Relaxed point defects in As2Se3 (P21/c)

Each is one defect in a periodic cell, named by the atoms that it adds and removes. Nearby atoms may have rearranged, and its site needn't be the most stable one. Unless it was free, the lattice is the bulk crystal's, which may come from another functional.

One As vacancy (As23Se36, net moment 1 μB), relaxed in r2SCAN+rVV10:
59
Lattice="0 10.0007 0 0.1046 0 12.0851 13.085 10.0007 12.0922" pbc="T T T"
Se 0.135 8.831 1.157
As 1.71 8.052 2.821
As 0.491 3.084 3.204
Se 4.222 10.949 4.166
Se 0.312 7.039 4.54
Se 4.634 7.069 4.548
Se 2.08 3.841 4.855
As 2.731 11.788 5.897
As 1.682 8.26 6.163
As 6.03 8.284 6.157
Se 2.377 6.213 7.192
Se 6.668 6.226 7.194
Se 4.106 13.002 7.514
Se 0.145 9.042 7.873
Se 4.519 9.12 7.878
As 3.928 7.003 8.869
As 8.25 6.983 8.86
As 2.707 11.964 9.225
As 7.042 12.02 9.221
Se 2.061 4.073 10.207
Se 6.425 14.125 10.221
Se 10.76 14.108 10.242
Se 2.507 7.995 10.588
Se 6.859 8.006 10.583
Se 11.169 17.952 10.572
Se 4.285 11.213 10.893
Se 8.601 11.237 10.895
As 0.551 3.236 11.936
As 4.922 13.268 11.939
As 9.241 13.29 11.964
As 3.922 6.793 12.19
As 8.245 6.789 12.197
As 12.561 16.773 12.209
Se 4.576 8.842 13.237
Se 8.9 8.84 13.24
Se 6.332 12.077 13.537
Se 1.954 2.049 13.568
Se 10.631 12.065 13.575
Se 2.425 5.944 13.915
Se 6.737 5.949 13.918
Se 11.047 15.934 13.927
As 10.445 8.042 14.921
As 6.146 8.066 14.908
As 4.919 13.069 15.257
As 9.413 13.072 15.369
Se 8.681 10.986 16.275
Se 12.859 11.049 16.397
Se 9.047 7.022 16.635
Se 6.474 13.852 16.927
Se 11.521 12.248 17.914
As 7.15 11.807 17.972
As 10.457 8.252 18.219
Se 11.096 16.163 19.206
Se 8.519 13.054 19.577
Se 12.908 13.096 19.672
Se 8.972 9.093 19.958
As 12.652 16.908 20.92
As 11.464 11.999 21.31
Se 12.997 11.18 22.994

Ge in place of one As atom (As23GeSe36, charge +1), relaxed in r2SCAN+rVV10:
60
Lattice="0 10.0007 0 0.1046 0 12.0851 12.9803 0 0.0072" pbc="T T T"
As 8.1 6.786 0.124
As 3.763 6.737 0.15
As 12.45 6.776 0.151
Se 8.762 8.842 1.145
Se 0.117 8.815 1.21
Se 4.392 8.791 1.2
Se 1.928 1.987 1.548
Se 6.251 1.997 1.456
Se 10.582 2.061 1.511
Se 6.601 5.931 1.845
Se 2.24 5.882 1.861
Se 10.903 5.938 1.855
As 10.328 8.061 2.838
As 1.658 7.989 2.884
As 5.974 8.027 2.861
As 4.785 3.035 3.147
As 9.055 3.086 3.134
As 0.495 2.992 3.26
Se 8.461 0.927 4.059
Se 4.262 0.898 4.168
Se 12.794 0.871 4.217
Se 0.241 6.959 4.587
Se 4.59 6.99 4.581
Se 8.932 7.028 4.562
Se 6.327 3.824 4.832
Se 2.067 3.737 4.94
Se 10.586 3.786 4.87
As 11.103 1.639 5.803
As 6.972 1.734 5.804
As 2.784 1.681 5.94
As 1.648 8.183 6.187
As 5.987 8.21 6.183
As 10.368 8.184 6.174
Se 6.687 6.181 7.24
Se 2.319 6.146 7.255
Se 10.982 6.149 7.262
Se 8.45 2.969 7.355
Se 12.547 2.743 7.473
Se 4.199 2.905 7.541
Se 8.809 9.108 7.835
Se 4.471 9.047 7.898
Se 0.152 9.066 7.897
As 3.883 6.938 8.917
As 8.23 7.018 8.906
As 12.565 6.964 8.92
As 7.235 1.91 9.137
As 2.765 1.912 9.251
Ge 11.446 2.349 9.531
Se 6.645 3.976 10.198
Se 2.178 4.037 10.252
Se 9.327 1.233 10.411
Se 10.791 4.422 10.439
Se 2.474 7.966 10.626
Se 6.81 8.025 10.616
Se 11.185 8.031 10.632
Se 4.329 1.149 10.918
Se 12.912 1.217 11.006
As 5.032 3.213 11.883
As 9.32 3.193 11.958
As 0.7 3.261 12.029

Ge in place of one As atom (As23GeSe36, atomic moments summing to 0.6 μB), relaxed in r2SCAN+rVV10:
60
Lattice="0 10.0007 0 0.1046 0 12.0851 12.9803 0 0.0072" pbc="T T T"
As 3.763 6.729 0.146
As 8.102 6.769 0.14
As 12.409 6.763 0.131
Se 0.109 8.8 1.186
Se 4.407 8.781 1.19
Se 8.747 8.829 1.17
Se 6.258 1.99 1.443
Se 1.943 2.015 1.468
Se 10.601 2.046 1.49
Se 2.229 5.891 1.852
Se 6.593 5.912 1.858
Se 10.892 5.942 1.861
As 1.652 8.004 2.868
As 5.984 8.019 2.861
As 10.312 8.061 2.856
As 0.537 3.024 3.181
As 4.828 2.999 3.17
As 9.133 3.033 3.174
Se 8.536 0.9 4.145
Se 4.269 0.878 4.186
Se 12.902 0.907 4.172
Se 0.236 6.988 4.58
Se 4.596 6.993 4.587
Se 8.917 7.032 4.58
Se 2.128 3.769 4.853
Se 6.378 3.791 4.853
Se 10.678 3.786 4.865
As 2.751 1.716 5.911
As 7.045 1.732 5.876
As 11.362 1.724 5.879
As 1.639 8.206 6.186
As 5.996 8.211 6.19
As 10.333 8.228 6.187
Se 2.298 6.154 7.233
Se 6.686 6.169 7.233
Se 10.965 6.175 7.241
Se 12.77 2.923 7.445
Se 4.152 2.924 7.522
Se 8.493 2.945 7.461
Se 4.475 9.047 7.901
Se 0.144 9.091 7.896
Se 8.806 9.102 7.889
As 3.874 6.929 8.896
As 8.233 6.985 8.908
As 12.528 6.978 8.91
As 2.724 1.932 9.24
As 7.157 1.921 9.209
Ge 11.365 2.147 9.333
Se 6.547 4.025 10.218
Se 2.154 4.057 10.224
Se 10.815 4.281 10.343
Se 2.48 7.955 10.617
Se 6.801 7.98 10.619
Se 11.135 8.025 10.623
Se 8.937 1.235 10.745
Se 4.298 1.157 10.907
Se 12.916 1.181 10.94
As 0.626 3.227 11.947
As 4.984 3.212 11.913
As 9.324 3.288 11.972

Ge in place of one As atom (As47GeSe72, charge -1), relaxed in r2SCAN+rVV10:
120
Lattice="0.1046 10.0007 12.0851 -0.1046 10.0007 -12.0851 -12.9803 10.0007 -0.0072" pbc="T T T"
Se -2.507 12.022 -10.611
Se -6.446 15.913 -10.224
As -11.376 18.032 -9.25
As -3.907 13.03 -8.871
Se -4.518 10.909 -7.893
Se -0.137 10.91 -7.917
Se -12.774 17.021 -7.518
Se -8.445 17.028 -7.514
Se -6.68 13.806 -7.225
Se -2.321 13.79 -7.224
As -6.017 11.764 -6.166
As -10.361 21.776 -6.174
As -1.616 11.766 -6.135
As -2.722 8.261 -5.903
As -11.381 18.255 -5.92
As -7.047 18.257 -5.915
Se -2.072 6.198 -4.869
Se -10.718 16.201 -4.874
Se -6.393 16.203 -4.87
Se -2.085 16.193 -4.861
Se -8.953 12.984 -4.577
Se -4.632 12.998 -4.572
Se -0.242 12.974 -4.59
Se -8.954 22.975 -4.573
Se -4.226 9.089 -4.171
Se -12.888 19.093 -4.198
Se -8.559 19.095 -4.193
Se -4.229 19.1 -4.191
As -4.825 6.963 -3.198
As -0.493 6.968 -3.2
As -9.144 16.972 -3.203
As -4.811 16.975 -3.201
As -0.511 16.96 -3.189
Ge -1.777 11.851 -2.894
As -10.358 11.976 -2.851
As -6.036 11.986 -2.841
As -10.397 21.975 -2.843
As -6.034 21.975 -2.845
Se -10.951 14.101 -1.872
Se -6.647 14.113 -1.866
Se -2.294 4.091 -1.848
Se -2.275 14.088 -1.846
Se -10.934 24.097 -1.845
Se -6.231 7.97 -1.469
Se -1.901 7.967 -1.469
Se -10.552 17.977 -1.474
Se -6.22 17.981 -1.471
Se -1.905 17.996 -1.469
Se -0.124 1.2 -1.177
Se -8.786 11.199 -1.183
Se -4.503 11.222 -1.152
Se -0.059 11.158 -1.199
Se -8.782 21.194 -1.193
Se -4.451 21.201 -1.179
As -3.765 13.299 -0.162
As -12.478 23.185 -0.157
As -3.802 3.246 -0.12
As -12.446 13.252 -0.138
As -8.127 13.25 -0.133
As -8.151 23.241 -0.136
As -4.834 6.746 0.131
As -0.503 6.749 0.132
As -0.529 16.733 0.121
As -9.155 16.752 0.126
As -4.821 16.753 0.129
As -9.166 26.745 0.128
Se -8.518 8.799 1.176
Se -4.184 8.802 1.174
Se -12.82 18.799 1.174
Se -8.508 18.805 1.175
Se -4.183 18.809 1.184
Se -12.852 28.789 1.165
Se -11.045 12.019 1.44
Se -6.727 12.015 1.452
Se -2.39 12.016 1.451
Se -11.035 22.026 1.491
Se -6.745 22.021 1.468
Se -10.66 15.903 1.85
Se -2.014 5.914 1.859
Se -6.335 15.911 1.852
Se -2.034 15.911 1.857
Se -10.675 25.91 1.851
As -6.936 8.036 2.843
As -2.605 8.037 2.844
As -11.262 18.021 2.848
As -6.929 18.031 2.841
As -2.604 18.036 2.851
As -12.439 13.031 3.184
As -8.141 13.021 3.183
As -3.805 13.011 3.165
As -12.453 23.025 3.18
As -8.152 23.027 3.194
Se -8.727 10.912 4.188
Se -4.403 10.905 4.185
Se -0.071 10.912 4.2
Se -8.737 20.907 4.192
Se -4.015 7.031 4.569
Se -12.675 17.016 4.572
Se -8.334 17.025 4.572
Se -4.012 17.03 4.58
Se -10.828 13.818 4.81
Se -6.556 13.798 4.849
Se -2.243 13.791 4.853
Se -10.894 23.805 4.871
As -1.591 11.749 5.913
As -5.917 11.752 5.907
As -10.247 21.753 5.913
As -2.615 8.25 6.172
As -11.279 18.241 6.171
As -6.941 18.251 6.175
Se -10.63 16.19 7.222
Se -6.297 16.195 7.218
Se -4.518 12.979 7.511
Se -0.195 12.981 7.514
Se -12.787 19.082 7.896
Se -8.456 19.087 7.897
As -9.049 16.962 8.885
As -1.6 11.973 9.243
Se -6.515 14.089 10.237
Se -10.454 17.975 10.613

Sn in place of one As atom (As23Se36Sn, charge -1), relaxed in r2SCAN+rVV10:
60
Lattice="0 10.0007 0 0.1046 0 12.0851 12.9803 0 0.0072" pbc="T T T"
As 12.453 6.736 0.133
As 3.8 6.76 0.144
As 8.153 6.754 0.142
Se 0.102 8.804 1.156
Se 4.465 8.827 1.156
Se 8.811 8.819 1.16
Se 2.005 2.05 1.472
Se 6.212 2.034 1.478
Se 10.534 2.032 1.475
Se 2.288 5.945 1.865
Se 6.624 5.947 1.862
Se 10.948 5.938 1.873
As 1.669 8.08 2.846
As 6.035 8.076 2.838
As 10.365 8.067 2.864
As 0.474 2.902 3.207
As 4.782 3.043 3.187
As 9.131 3.093 3.186
Se 0.093 0.746 4.137
Se 8.456 0.947 4.126
Se 4.223 0.924 4.199
Se 0.299 7.021 4.571
Se 4.635 7.075 4.573
Se 8.928 7.077 4.567
Se 10.679 3.792 4.827
Se 2.016 3.8 4.861
Se 6.339 3.839 4.865
As 2.679 1.767 5.909
As 7.013 1.789 5.892
Sn 11.243 1.481 6.027
As 1.684 8.246 6.186
As 10.398 8.187 6.192
As 6.04 8.271 6.191
Se 11.032 6.091 7.218
Se 2.384 6.186 7.2
Se 6.71 6.205 7.206
Se 4.105 2.999 7.506
Se 8.441 2.999 7.492
Se 12.885 3.027 7.604
Se 0.163 9.038 7.917
Se 4.521 9.1 7.908
Se 8.919 9.069 7.915
As 8.283 6.949 8.887
As 12.572 6.888 8.892
As 3.931 6.969 8.886
As 2.682 2.024 9.23
As 7.039 1.989 9.221
As 11.489 2.043 9.268
Se 6.462 4.104 10.228
Se 2.213 4.143 10.278
Se 10.807 4.126 10.295
Se 2.514 7.973 10.602
Se 6.869 7.965 10.602
Se 11.173 7.958 10.597
Se 4.283 1.209 10.884
Se 8.598 1.205 10.896
Se 13.017 1.243 10.98
As 4.927 3.25 11.938
As 9.261 3.248 11.954
As 0.705 3.287 12

Sn in place of one As atom (As23Se36Sn, charge +1), loosely relaxed in r2SCAN+rVV10:
60
Lattice="0 10.0007 0 0.1046 0 12.0851 12.9803 0 0.0072" pbc="T T T"
As 8.105 6.815 0.143
As 12.441 6.764 0.148
As 3.782 6.732 0.154
Se 0.147 8.778 1.23
Se 4.39 8.779 1.221
Se 8.777 8.862 1.173
Se 6.227 2.028 1.449
Se 1.976 2.016 1.518
Se 10.549 2.107 1.496
Se 2.258 5.853 1.855
Se 6.605 5.936 1.851
Se 10.897 5.945 1.857
As 1.681 7.946 2.901
As 5.989 8.029 2.874
As 10.343 8.063 2.854
As 9.038 3.098 3.146
As 0.519 2.996 3.205
As 4.799 3.047 3.184
Se 8.471 0.93 4.067
Se 12.802 0.86 4.093
Se 4.3 0.886 4.16
Se 0.253 6.921 4.597
Se 4.616 6.979 4.596
Se 8.94 7.032 4.577
Se 6.35 3.824 4.868
Se 10.6 3.784 4.854
Se 2.048 3.69 4.952
As 11.204 1.641 5.738
As 7.01 1.727 5.823
As 2.79 1.615 5.918
As 1.662 8.154 6.184
As 6.005 8.211 6.193
As 10.377 8.197 6.177
Se 12.709 2.811 7.282
Se 2.325 6.127 7.268
Se 6.725 6.195 7.258
Se 10.972 6.167 7.284
Se 8.477 2.96 7.407
Se 4.163 2.863 7.529
Se 8.832 9.141 7.845
Se 4.476 9.039 7.902
Se 0.174 9.068 7.888
As 3.897 6.928 8.922
As 12.563 6.982 8.932
As 8.253 7.056 8.927
As 7.155 1.928 9.142
As 2.745 1.871 9.251
Sn 11.374 2.289 9.405
Se 2.134 4.009 10.204
Se 6.573 4.008 10.191
Se 10.674 4.491 10.449
Se 9.131 1.242 10.55
Se 2.488 7.954 10.63
Se 6.811 8.045 10.632
Se 11.195 8.065 10.642
Se 4.309 1.146 10.939
Se 12.944 1.145 11.066
As 4.979 3.234 11.885
As 0.683 3.241 12.004
As 9.241 3.263 11.987

Sn in place of one As atom (As23Se36Sn, atomic moments summing to 0.7 μB), relaxed in r2SCAN+rVV10:
60
Lattice="0 10.0007 0 0.1046 0 12.0851 12.9803 0 0.0072" pbc="T T T"
As 12.399 6.747 0.145
As 3.784 6.727 0.157
As 8.112 6.788 0.157
Se 0.127 8.773 1.207
Se 4.407 8.785 1.202
Se 8.753 8.849 1.191
Se 2.005 2.047 1.443
Se 6.243 2.036 1.435
Se 10.558 2.085 1.48
Se 2.258 5.863 1.857
Se 6.6 5.918 1.866
Se 10.879 5.934 1.872
As 1.666 7.97 2.879
As 5.994 8.026 2.866
As 10.32 8.061 2.864
As 0.589 3.043 3.141
As 4.823 3.016 3.192
As 9.113 3.046 3.19
Se 8.528 0.902 4.147
Se 12.93 0.909 4.073
Se 4.297 0.87 4.169
Se 0.247 6.96 4.591
Se 4.618 6.992 4.6
Se 8.921 7.038 4.589
Se 2.154 3.773 4.846
Se 10.696 3.789 4.85
Se 6.382 3.801 4.878
As 11.423 1.713 5.801
As 2.749 1.692 5.879
As 7.042 1.727 5.878
As 1.659 8.183 6.18
As 6.008 8.219 6.201
As 10.344 8.231 6.19
Se 6.724 6.188 7.247
Se 12.844 2.92 7.335
Se 2.306 6.144 7.253
Se 10.959 6.18 7.257
Se 4.132 2.896 7.505
Se 8.486 2.952 7.484
Se 4.479 9.042 7.909
Se 0.16 9.064 7.893
Se 8.831 9.125 7.897
As 3.888 6.923 8.91
As 8.262 7.009 8.93
As 12.525 6.968 8.928
As 2.706 1.901 9.225
As 7.078 1.961 9.208
Sn 11.25 1.974 9.25
Se 2.126 4.035 10.179
Se 6.472 4.07 10.199
Se 10.764 4.303 10.355
Se 2.491 7.942 10.629
Se 6.815 8.004 10.632
Se 11.143 8.035 10.639
Se 4.298 1.173 10.906
Se 8.761 1.275 10.852
Se 12.985 1.104 11.012
As 0.623 3.206 11.925
As 4.936 3.246 11.916
As 9.279 3.363 11.989

P in place of one Se atom (As24PSe35, charge -1), relaxed in r2SCAN+rVV10:
60
Lattice="0 10.0007 0 0.1046 0 12.0851 12.9803 0 0.0072" pbc="T T T"
As 8.105 6.733 0.163
As 3.734 6.773 0.161
As 12.459 6.784 0.185
Se 4.433 8.833 1.162
Se 8.779 8.795 1.183
Se 0.022 8.877 1.213
Se 2.01 2.071 1.425
Se 6.218 2.044 1.492
Se 10.58 1.952 1.477
Se 6.569 5.937 1.88
Se 10.949 5.909 1.894
Se 2.207 6.002 1.885
As 10.324 8.024 2.883
As 1.609 8.148 2.884
As 5.983 8.07 2.854
As 0.557 3.006 3.176
As 4.766 3.031 3.201
As 9.212 2.964 3.227
Se 4.177 0.88 4.13
Se 8.512 0.869 4.209
P 0.383 0.975 4.295
Se 0.28 7.044 4.605
Se 8.922 6.975 4.591
Se 4.575 7.063 4.579
Se 6.367 3.808 4.845
Se 10.818 3.639 4.876
Se 2.121 3.84 4.871
As 2.47 1.639 5.739
As 11.679 1.586 5.832
As 7.002 1.769 5.909
As 6.004 8.249 6.195
As 10.318 8.201 6.195
As 1.672 8.26 6.212
Se 10.987 6.142 7.231
Se 2.402 6.202 7.214
Se 6.629 6.179 7.23
Se 8.47 2.943 7.48
Se 12.862 2.951 7.522
Se 4.181 3.088 7.497
Se 0.155 9.047 7.94
Se 4.515 9.112 7.918
Se 8.813 9.057 7.913
As 8.217 6.932 8.896
As 12.536 6.915 8.92
As 3.923 6.984 8.92
As 2.818 2.053 9.13
As 7.007 2.034 9.211
As 11.43 1.96 9.229
Se 2.169 4.128 10.215
Se 10.785 4.061 10.236
Se 6.555 4.14 10.288
Se 11.135 7.948 10.631
Se 2.484 8.01 10.615
Se 6.827 7.954 10.629
Se 8.584 1.173 10.88
Se 12.985 1.227 10.925
Se 4.344 1.25 10.868
As 0.689 3.287 11.943
As 9.272 3.188 11.953
As 4.962 3.277 11.952

P in place of one Se atom (As24PSe35, charge +1), loosely relaxed in r2SCAN+rVV10:
60
Lattice="0 10.0007 0 0.1046 0 12.0851 12.9803 0 0.0072" pbc="T T T"
As 12.462 6.714 0.116
As 8.142 6.739 0.183
Se 0.286 8.758 1.149
Se 8.806 8.823 1.15
Se 4.076 8.718 1.367
Se 6.262 1.946 1.465
Se 1.898 1.99 1.459
Se 10.577 2.051 1.467
Se 2.322 5.721 1.71
Se 6.573 5.937 1.88
Se 10.974 5.951 1.877
As 2.004 7.931 2.603
As 10.381 8.096 2.845
As 5.998 8.026 2.891
As 0.491 3.003 3.177
As 4.822 2.953 3.168
As 9.155 3.078 3.168
Se 4.239 0.853 4.208
Se 12.852 0.913 4.201
Se 8.584 0.96 4.165
Se 4.671 7.023 4.624
Se 8.955 7.162 4.583
Se 2.082 3.79 4.825
Se 6.346 3.792 4.85
Se 10.685 3.865 4.864
Se 12.714 6.696 5.339
As 2.71 1.759 5.909
As 7.079 1.772 5.896
As 11.375 1.827 5.918
As 1.506 8.208 6.211
As 6.085 8.298 6.203
As 10.288 8.474 6.218
P 11.203 6.48 7.044
Se 2.445 6.196 7.186
Se 6.699 6.195 7.201
Se 4.133 2.958 7.505
Se 8.46 3.013 7.497
Se 12.804 3.055 7.497
Se 4.544 9.125 7.878
Se 8.753 9.111 7.979
Se 0.366 9.206 8.038
As 4.024 6.958 8.807
As 8.207 6.951 8.913
As 12.628 7.048 8.869
As 2.733 1.954 9.239
As 7.083 1.97 9.22
As 11.39 2.019 9.201
Se 2.165 4.071 10.234
Se 6.481 4.069 10.236
Se 10.815 4.128 10.212
Se 2.569 7.915 10.559
Se 11.162 7.941 10.59
Se 6.815 7.941 10.678
Se 4.31 1.171 10.913
Se 8.674 1.21 10.88
Se 12.913 1.191 10.899
As 0.619 3.226 11.933
As 9.296 3.265 11.928
As 4.986 3.204 11.958
As 3.936 6.648 12.084

P in place of one Se atom (As24PSe35, atomic moments summing to 0.5 μB), loosely relaxed in r2SCAN+rVV10:
60
Lattice="0 10.0007 0 0.1046 0 12.0851 12.9803 0 0.0072" pbc="T T T"
As 3.861 6.675 0.076
As 12.434 6.709 0.119
As 8.153 6.732 0.156
Se 8.813 8.81 1.144
Se 0.189 8.736 1.179
Se 4.347 8.728 1.208
Se 1.917 1.98 1.463
Se 6.266 1.989 1.464
Se 10.584 2.057 1.468
Se 2.28 5.767 1.768
Se 6.634 5.916 1.881
Se 10.906 5.921 1.858
As 1.748 7.844 2.772
As 6.016 8.041 2.837
As 10.369 8.061 2.852
As 0.528 3.023 3.177
As 4.829 2.998 3.169
As 9.166 3.083 3.175
Se 4.255 0.882 4.185
Se 12.87 0.924 4.198
Se 8.596 0.96 4.171
Se 4.63 7.047 4.567
Se 8.949 7.141 4.602
Se 2.111 3.793 4.836
Se 6.367 3.813 4.852
Se 10.698 3.865 4.874
Se 12.712 6.728 5.334
As 2.741 1.746 5.902
As 7.076 1.776 5.891
As 11.392 1.821 5.917
As 1.519 8.21 6.179
As 6.03 8.285 6.16
As 10.295 8.439 6.219
P 11.193 6.449 7.073
Se 2.411 6.211 7.213
Se 6.666 6.217 7.195
Se 4.148 2.955 7.507
Se 8.463 3.006 7.498
Se 12.819 3.038 7.506
Se 4.508 9.132 7.856
Se 8.755 9.118 7.961
Se 0.35 9.2 8.02
As 3.981 6.992 8.846
As 8.218 6.953 8.885
As 12.635 7.042 8.866
As 2.752 1.95 9.241
As 7.083 1.967 9.222
As 11.407 2.001 9.213
Se 2.171 4.069 10.231
Se 6.476 4.072 10.227
Se 10.823 4.115 10.215
Se 2.562 7.928 10.613
Se 6.82 7.923 10.636
Se 11.138 7.928 10.577
Se 4.321 1.161 10.91
Se 8.669 1.206 10.887
Se 12.938 1.192 10.909
As 0.649 3.236 11.944
As 4.972 3.215 11.948
As 9.297 3.266 11.928

P in place of one Se atom (As24PSe35, charge +3), loosely relaxed in r2SCAN+rVV10:
60
Lattice="0 10.0007 0 0.1046 0 12.0851 12.9803 0 0.0072" pbc="T T T"
As 8.089 6.788 0.109
As 12.423 6.751 0.061
Se 0.192 8.776 1.174
Se 8.774 8.814 1.183
Se 3.945 8.884 1.447
Se 10.577 1.944 1.533
Se 1.812 2.206 1.514
Se 6.152 2.07 1.567
Se 2.376 5.73 1.584
Se 6.422 6.003 1.732
Se 10.912 5.881 1.761
As 1.771 7.771 2.625
As 10.311 7.965 2.827
As 5.923 8.075 2.803
As 0.158 3.185 3.02
As 9.172 2.956 3.251
As 4.817 3.017 3.377
Se 4.286 0.793 4.259
Se 8.61 0.858 4.278
Se 0.494 1.334 4.513
Se 1.594 4.8 4.478
P 0.48 6.712 4.549
Se 8.895 6.951 4.526
Se 4.689 6.993 4.579
Se 10.762 3.794 4.885
Se 6.444 3.778 4.964
As 7.133 1.727 5.998
As 11.543 1.808 5.989
As 1.797 7.998 6.13
As 6.177 8.192 6.118
As 10.331 8.192 6.095
As 3.076 0.991 6.318
Se 11.008 6.152 7.175
Se 2.517 6.045 7.267
Se 6.687 6.166 7.26
Se 4.014 2.834 7.446
Se 8.513 2.983 7.587
Se 12.806 3.048 7.642
Se 0.243 8.981 7.721
Se 8.864 9.08 7.829
Se 4.666 9.177 7.837
As 12.569 6.942 8.843
As 8.276 6.989 8.895
As 3.991 7.065 8.873
As 2.621 1.945 9.328
As 7.102 1.981 9.306
As 11.315 2.02 9.299
Se 2.125 4.123 10.193
Se 6.471 4.086 10.307
Se 10.76 4.134 10.311
Se 2.463 8.078 10.473
Se 11.174 8.012 10.554
Se 6.883 8.084 10.587
Se 12.915 1.202 10.942
Se 4.249 1.2 10.976
Se 8.663 1.188 10.974
As 0.551 3.301 11.887
As 9.283 3.239 12.037
As 4.899 3.273 11.985
As 3.925 6.95 12.055

P in place of one Se atom (As24PSe35, charge +2, atomic moments summing to 0.6 μB), relaxed in r2SCAN+rVV10:
60
Lattice="0 10.0007 0 0.1046 0 12.0851 12.9803 0 0.0072" pbc="T T T"
As 8.125 6.783 0.098
As 12.451 6.795 0.089
Se 0.159 8.792 1.237
Se 8.812 8.809 1.183
Se 4.32 8.893 1.235
Se 10.549 1.952 1.532
Se 1.844 2.239 1.528
Se 6.117 2.118 1.567
Se 2.387 5.845 1.609
Se 6.53 5.95 1.749
Se 10.935 5.864 1.768
As 1.785 7.861 2.728
As 10.326 7.937 2.842
As 6.024 8.054 2.784
As 0.204 3.219 3.067
As 9.156 2.956 3.256
As 4.771 3.037 3.385
Se 4.251 0.791 4.224
Se 8.591 0.853 4.273
Se 0.467 1.293 4.492
P 0.46 6.708 4.465
Se 8.909 6.906 4.533
Se 4.693 6.982 4.529
Se 1.525 4.727 4.611
Se 10.747 3.778 4.895
Se 6.419 3.769 4.973
As 7.113 1.715 5.995
As 11.531 1.783 5.98
As 1.734 7.983 6.093
As 10.343 8.136 6.11
As 6.167 8.169 6.072
As 3.061 0.961 6.3
Se 10.949 6.11 7.232
Se 2.502 6.069 7.262
Se 6.675 6.172 7.261
Se 3.971 2.843 7.411
Se 8.5 2.963 7.587
Se 12.786 3.016 7.645
Se 0.203 8.953 7.718
Se 8.863 9.077 7.817
Se 4.666 9.191 7.798
As 12.542 6.921 8.86
As 8.271 7.001 8.895
As 3.969 7.105 8.869
As 2.603 1.973 9.307
As 7.064 1.988 9.302
As 11.321 1.988 9.317
Se 2.094 4.146 10.182
Se 6.472 4.109 10.293
Se 10.742 4.106 10.311
Se 2.491 8.096 10.509
Se 11.188 8.031 10.565
Se 6.884 8.081 10.596
Se 4.229 1.242 10.951
Se 8.607 1.193 10.986
Se 12.923 1.212 10.976
As 0.563 3.321 11.912
As 9.258 3.237 12.041
As 4.877 3.313 11.965
As 3.968 6.896 12.065

Be in place of one As atom (As23BeSe36, charge -1), loosely relaxed in r2SCAN+rVV10:
60
Lattice="0 10.0007 0 0.1046 0 12.0851 12.9803 0 0.0072" pbc="T T T"
As 3.785 6.754 0.147
As 12.431 6.756 0.149
As 8.13 6.725 0.157
Se 0.113 8.825 1.158
Se 4.457 8.815 1.166
Se 8.776 8.797 1.168
Se 1.922 1.984 1.449
Se 6.225 2.004 1.48
Se 10.612 1.959 1.492
Se 2.265 5.948 1.871
Se 6.607 5.919 1.882
Se 10.94 5.933 1.884
As 1.665 8.075 2.855
As 6.022 8.052 2.854
As 10.33 8.059 2.873
As 0.432 2.918 3.159
As 4.826 3.015 3.206
As 9.225 2.985 3.235
Se 4.194 0.908 4.196
Se 8.581 0.864 4.233
Se 12.829 0.906 4.332
Se 0.273 7.036 4.57
Se 4.619 7.041 4.581
Se 8.905 7.076 4.587
Se 1.998 3.799 4.82
Se 6.402 3.772 4.874
Se 10.633 3.81 4.944
Be 12.028 2.385 5.698
As 7.065 1.711 5.911
As 2.669 1.773 5.903
As 6.024 8.238 6.202
As 10.335 8.247 6.194
As 1.662 8.259 6.181
Se 2.344 6.191 7.199
Se 6.675 6.168 7.222
Se 11.024 6.167 7.198
Se 8.506 2.899 7.511
Se 4.111 3.001 7.489
Se 12.895 3.047 7.576
Se 0.153 9.084 7.901
Se 4.508 9.085 7.914
Se 8.833 9.051 7.938
As 8.246 6.916 8.902
As 12.564 6.945 8.892
As 3.901 6.956 8.882
As 11.419 1.987 9.134
As 2.696 2.019 9.216
As 7.052 1.966 9.234
Se 6.475 4.078 10.249
Se 10.78 4.057 10.238
Se 2.188 4.116 10.292
Se 6.838 7.931 10.62
Se 2.499 7.968 10.61
Se 11.143 7.96 10.607
Se 4.278 1.192 10.879
Se 8.6 1.174 10.923
Se 12.957 1.201 10.861
As 0.631 3.225 11.947
As 4.933 3.22 11.957
As 9.314 3.202 11.981

Be in place of one As atom (As23BeSe36, charge +1), loosely relaxed in r2SCAN+rVV10:
60
Lattice="0 10.0007 0 0.1046 0 12.0851 12.9803 0 0.0072" pbc="T T T"
As 0.783 3.669 0.123
As 8.227 6.695 0.136
As 3.9 6.836 0.117
As 12.547 6.811 0.121
Se 8.879 8.776 1.116
Se 0.156 8.913 1.089
Se 4.62 8.856 1.166
Se 6.211 2.001 1.514
Se 1.927 2.06 1.537
Se 10.459 1.963 1.553
Se 6.674 5.877 1.841
Se 11.071 5.925 1.856
Se 2.392 6.056 1.864
As 6.145 8.007 2.841
As 10.428 8.027 2.835
As 1.729 8.184 2.798
As 8.959 3.024 3.187
As 4.789 3.06 3.221
As 0.492 3.009 3.309
Se 8.26 0.853 4.055
Se 12.992 0.846 4.232
Se 4.29 0.947 4.331
Se 9.051 6.928 4.531
Se 4.681 7.049 4.543
Se 0.402 7.068 4.52
Se 10.553 3.623 4.881
Se 6.347 3.83 4.904
Se 2.081 3.857 4.931
As 11.094 1.428 5.69
As 6.851 1.654 5.796
As 2.706 1.827 6.016
As 10.508 8.045 6.158
As 6.119 8.216 6.16
As 1.768 8.255 6.189
Se 11.154 5.997 7.229
Se 2.49 6.206 7.199
Se 6.734 6.161 7.208
Se 4.141 3.025 7.621
Se 8.369 3.043 7.552
Se 12.062 2.222 7.703
Se 8.964 8.958 7.828
Se 0.209 8.976 7.911
Se 4.636 9.122 7.874
Be 10.185 2.387 8.777
As 12.695 6.838 8.907
As 8.325 6.888 8.88
As 4.018 7.022 8.881
As 6.966 1.957 9.225
As 2.695 2.118 9.366
Se 6.532 4.042 10.308
Se 9.015 1.129 10.443
Se 11.028 3.841 10.431
Se 2.344 4.292 10.364
Se 6.945 7.902 10.603
Se 11.241 7.92 10.56
Se 2.602 8.047 10.587
Se 4.263 1.21 10.969
Se 12.55 2.1 10.958
As 9.199 3.013 11.989
As 4.94 3.265 12.006
